Relaxed structures from a DFT study of gaseous OsF2; name: osmium difluoride

They can include metastable forms and fragments. An ion may have rearranged or come apart. Learned potentials proposed many of the starting structures.

The neutral form of OsF2 (2 F and 1 Os atoms, quintet), relaxed in ωB97X-D3(BJ):
3
pbc="F F F"
Os -0.002 0.001 0
F -1.086 -1.5 -0.353
F 1.088 1.498 0.353

The cation of OsF2 (2 F and 1 Os atoms, charge +1, sextet), relaxed in ωB97X-D3(BJ):
3
pbc="F F F"
Os 0 0 0
F -1.074 -1.456 -0.32
F 1.073 1.457 0.32

The anion of OsF2 (2 F and 1 Os atoms, charge -1, quartet), relaxed in ωB97X-D3(BJ):
3
pbc="F F F"
Os 0.001 -0.001 0
F -1.108 -1.539 -0.366
F 1.107 1.54 0.366
